Relaxed surfaces of CuNaO2 (C2/m)

Miller indices refer to the conventional cell with roughly a = 6.3 Å, b = 2.7 Å, c = 6.1 Å, beta = 120.8°. A slab's termination, or an adsorbate's site, needn't be the most stable one. Unless it was free, the lattice is the bulk crystal's, which may come from another functional.

A (10-1) slab (6 Cu, 6 Na and 12 O atoms), relaxed in r2SCAN:
24
Lattice="2.7294 0 0 0 6.0776 0 0 0 29.2871" pbc="T T F"
O 0 2.818 7.591
Cu 1.365 1.631 7.811
Na 1.365 4.64 7.896
O 0 0.434 8.066
O 1.365 4.453 10.233
Na 0 0.248 10.534
Cu 0 3.28 10.56
O 1.365 2.111 10.899
O 0 6.071 12.913
Na 1.365 1.866 13.282
Cu 1.365 4.909 13.271
O 0 3.746 13.632
O 1.365 1.614 15.655
Cu 0 0.452 16.016
Na 0 3.495 16.005
O 1.365 5.367 16.374
O 0 3.249 18.388
Cu 1.365 2.08 18.727
Na 1.365 5.113 18.753
O 0 0.908 19.054
O 1.365 4.926 21.221
Na 0 0.721 21.391
Cu 0 3.73 21.477
O 1.365 2.542 21.696
